Relaxed structures: P42/mnm TiO2(100) on C2/m In2Ge2O7(110)

4 cells of TiO2(100) on 2 of In2Ge2O7(110), with [01-1] along [1-10]; the film is strained by +2.0% and −2.2% in the plane and +0.3% along its normal. The learned potential PET-MAD placed the film on the substrate, for up to three pairs of terminations. DFT then relaxed up to 6 Å on each side of the interface, with the rest of the substrate held and the rest of the film rigid, and the same atoms of each slab alone.

The interface (16 Ge, 16 In, 120 O and 32 Ti atoms), relaxed in r2SCAN+rVV10:
184
Lattice="-0.714 5.485 0 -9.877 0 0 0 0 53.76" pbc="T T F"
O -10.051 2.613 7.278
O -5.112 2.613 7.278
O -6.907 0.142 7.537
O -1.969 0.142 7.537
In -8.619 3.894 8.059
In -3.681 3.894 8.059
Ge -6.082 1.515 8.259
Ge -1.144 1.515 8.259
O -7.251 2.593 9.084
O -2.313 2.593 9.084
O -9.908 0.961 9.494
O -4.97 0.961 9.494
O -9.264 4.074 10.031
O -4.325 4.074 10.031
Ge -10.187 5.358 10.782
Ge -5.248 5.358 10.782
In -7.81 2.867 11.154
In -2.872 2.867 11.154
O -6.653 4.682 11.582
O -1.715 4.682 11.582
O -8.535 0.969 11.782
O -3.597 0.969 11.782
O -6.374 2.071 12.666
O -1.435 2.071 12.666
O -9.011 3.906 12.65
O -4.072 3.906 12.65
In -7.08 0.142 13.192
In -2.142 0.142 13.192
Ge -5.402 3.225 13.568
Ge -0.464 3.225 13.568
O -6.374 4.422 14.411
O -1.435 4.422 14.411
O -9.55 2.309 14.801
O -4.611 2.309 14.801
O -7.787 0.197 15.192
O -2.849 0.197 15.192
Ge -8.759 1.394 16.035
Ge -3.82 1.394 16.035
In -7.08 4.477 16.41
In -2.142 4.477 16.41
O -7.787 2.547 16.937
O -2.849 2.547 16.937
O -5.151 0.713 16.952
O -0.212 0.713 16.952
O -7.582 0.009 17.901
O -2.644 0.009 17.901
O -5.66 3.659 17.916
O -0.721 3.659 17.916
In -6.366 1.73 18.442
In -1.428 1.73 18.442
Ge -9.627 4.813 18.818
Ge -4.688 4.813 18.818
O -9.884 0.525 19.661
O -4.946 0.525 19.661
O -8.836 3.897 20.051
O -3.897 3.897 20.051
O -7.073 1.784 20.442
O -2.135 1.784 20.442
Ge -8.045 2.982 21.285
Ge -3.106 2.982 21.285
In -5.652 0.58 21.66
In -0.714 0.58 21.66
O -9.375 2.301 22.202
O -4.436 2.301 22.202
O -7.073 4.135 22.187
O -2.135 4.135 22.187
O -4.913 5.268 23.007
O -6.872 1.597 23.125
O -1.898 1.453 23.334
O -9.714 5.209 23.378
In -5.624 3.365 23.614
In -0.685 3.3 23.674
Ge -3.375 0.878 24.116
Ge -8.044 0.933 24.25
O -9.197 2.076 24.907
O -4.333 2.13 24.908
O -6.68 3.337 25.412
O -3.966 5.136 25.386
O -1.65 3.485 25.527
O -6.839 0.541 25.579
Ge -7.553 4.472 26.445
Ge -2.644 4.63 26.419
In -10.15 2.383 26.758
In -5.336 2.381 26.78
O -9.178 4.265 26.842
O -1.188 0.534 27.11
O -3.55 3.394 27.461
O -6.369 4.147 27.769
O -6.035 1.189 28.404
O -8.877 2.073 28.471
O -1.307 3.515 28.553
O -4.061 5.457 28.781
Ti -3.114 3.862 29.317
Ti -5.734 5.174 29.26
Ti -7.659 1.174 29.517
Ti -0.503 2.413 29.773
O -4.843 3.523 30.131
O -7.592 5.028 30.244
O -2.318 2.217 30.331
O -9.394 0.803 30.423
O -7.171 2.351 30.803
O -4.604 0.878 30.909
O -2.544 4.992 30.851
O -9.809 3.624 30.955
Ti -2.855 0.964 31.643
Ti -5.353 2.442 31.716
Ti -8.017 3.926 31.741
Ti -0.878 5.245 31.827
O -1.105 1.192 32.62
O -3.718 2.562 32.6
O -6.327 3.951 32.584
O -8.988 5.28 32.663
O -6.003 1.2 33.153
O -8.637 2.549 33.151
O -1.419 3.927 33.186
O -4.067 5.289 33.157
Ti -7.716 1.081 34.044
Ti -0.486 2.452 34.044
Ti -3.134 3.824 34.044
Ti -5.782 5.195 34.044
O -9.431 0.963 34.94
O -2.202 2.334 34.94
O -4.85 3.706 34.94
O -7.498 5.077 34.94
O -4.494 0.963 35.45
O -7.141 2.334 35.45
O -9.789 3.705 35.45
O -2.56 5.077 35.45
Ti -2.778 1.082 36.346
Ti -5.426 2.453 36.346
Ti -8.073 3.824 36.346
Ti -0.844 5.195 36.346
O -1.061 1.2 37.24
O -3.708 2.571 37.24
O -6.356 3.942 37.24
O -9.004 5.313 37.24
O -5.999 1.2 37.752
O -8.647 2.571 37.752
O -1.418 3.942 37.752
O -4.066 5.314 37.752
Ti -7.716 1.081 38.647
Ti -0.486 2.452 38.647
Ti -3.134 3.824 38.647
Ti -5.782 5.195 38.647
O -9.431 0.963 39.542
O -2.202 2.334 39.542
O -4.85 3.706 39.542
O -7.498 5.077 39.542
O -4.494 0.963 40.053
O -7.141 2.334 40.053
O -9.789 3.705 40.053
O -2.56 5.077 40.053
Ti -2.778 1.082 40.948
Ti -5.426 2.453 40.948
Ti -8.073 3.824 40.948
Ti -0.844 5.195 40.948
O -1.073 1.147 41.846
O -3.721 2.519 41.846
O -6.369 3.89 41.846
O -9.017 5.261 41.846
O -6.015 1.157 42.379
O -8.663 2.528 42.379
O -1.434 3.9 42.379
O -4.082 5.271 42.379
Ti -7.716 1.119 43.262
Ti -0.486 2.49 43.262
Ti -3.134 3.861 43.262
Ti -5.782 5.232 43.262
O -9.485 0.865 44.13
O -2.256 2.236 44.13
O -4.903 3.607 44.13
O -7.551 4.978 44.13
O -4.573 0.752 44.734
O -7.221 2.124 44.734
O -9.868 3.495 44.734
O -2.639 4.866 44.734
Ti -2.764 1.171 45.515
Ti -5.412 2.542 45.515
Ti -8.059 3.913 45.515
Ti -0.83 5.285 45.515
O -1.188 0.922 46.476
O -3.836 2.293 46.476
O -6.483 3.664 46.476
O -9.131 5.035 46.476

The strained slab of P42/mnm TiO2(100) alone (64 O and 32 Ti atoms), relaxed in r2SCAN+rVV10:
96
Lattice="-0.714 5.485 0 -9.877 0 0 0 0 32" pbc="T T F"
O -6.122 0.939 7.023
O -8.769 2.31 7.023
O -1.54 3.681 7.023
O -4.188 5.052 7.023
Ti -7.697 1.182 7.979
Ti -0.468 2.553 7.979
Ti -3.115 3.924 7.979
Ti -5.763 5.295 7.979
O -9.507 0.775 8.769
O -2.277 2.146 8.769
O -4.925 3.517 8.769
O -7.573 4.888 8.769
O -4.546 0.875 9.376
O -7.194 2.246 9.376
O -9.842 3.617 9.376
O -2.612 4.989 9.376
Ti -2.779 1.128 10.233
Ti -5.427 2.499 10.233
Ti -8.075 3.871 10.233
Ti -0.845 5.242 10.233
O -1.072 1.177 11.118
O -3.719 2.548 11.118
O -6.367 3.919 11.118
O -9.015 5.29 11.118
O -6.006 1.171 11.657
O -8.654 2.542 11.657
O -1.425 3.914 11.657
O -4.073 5.285 11.657
Ti -7.714 1.091 12.548
Ti -0.485 2.463 12.548
Ti -3.133 3.834 12.548
Ti -5.78 5.205 12.548
O -9.43 0.973 13.444
O -2.201 2.345 13.444
O -4.848 3.716 13.444
O -7.496 5.087 13.444
O -4.492 0.973 13.954
O -7.139 2.344 13.954
O -9.787 3.716 13.954
O -2.558 5.087 13.954
Ti -2.776 1.092 14.85
Ti -5.424 2.463 14.85
Ti -8.072 3.834 14.85
Ti -0.842 5.205 14.85
O -1.059 1.21 15.744
O -3.707 2.581 15.744
O -6.354 3.952 15.744
O -9.002 5.324 15.744
O -5.998 1.21 16.256
O -8.645 2.582 16.256
O -1.416 3.953 16.256
O -4.064 5.324 16.256
Ti -7.714 1.091 17.151
Ti -0.485 2.463 17.151
Ti -3.133 3.834 17.151
Ti -5.78 5.205 17.151
O -9.43 0.973 18.046
O -2.201 2.345 18.046
O -4.848 3.716 18.046
O -7.496 5.087 18.046
O -4.492 0.973 18.557
O -7.139 2.344 18.557
O -9.787 3.716 18.557
O -2.558 5.087 18.557
Ti -2.776 1.092 19.452
Ti -5.424 2.463 19.452
Ti -8.072 3.834 19.452
Ti -0.842 5.205 19.452
O -1.072 1.157 20.35
O -3.719 2.529 20.35
O -6.367 3.9 20.35
O -9.015 5.271 20.35
O -6.014 1.167 20.883
O -8.661 2.538 20.883
O -1.432 3.91 20.883
O -4.08 5.281 20.883
Ti -7.714 1.129 21.766
Ti -0.485 2.5 21.766
Ti -3.132 3.871 21.766
Ti -5.78 5.242 21.766
O -9.483 0.875 22.634
O -2.254 2.246 22.634
O -4.902 3.617 22.634
O -7.549 4.989 22.634
O -4.571 0.762 23.238
O -7.219 2.134 23.238
O -9.867 3.505 23.238
O -2.637 4.876 23.238
Ti -2.762 1.181 24.019
Ti -5.41 2.552 24.019
Ti -8.058 3.924 24.019
Ti -0.829 5.295 24.019
O -1.186 0.932 24.98
O -3.834 2.303 24.98
O -6.482 3.674 24.98
O -9.13 5.045 24.98
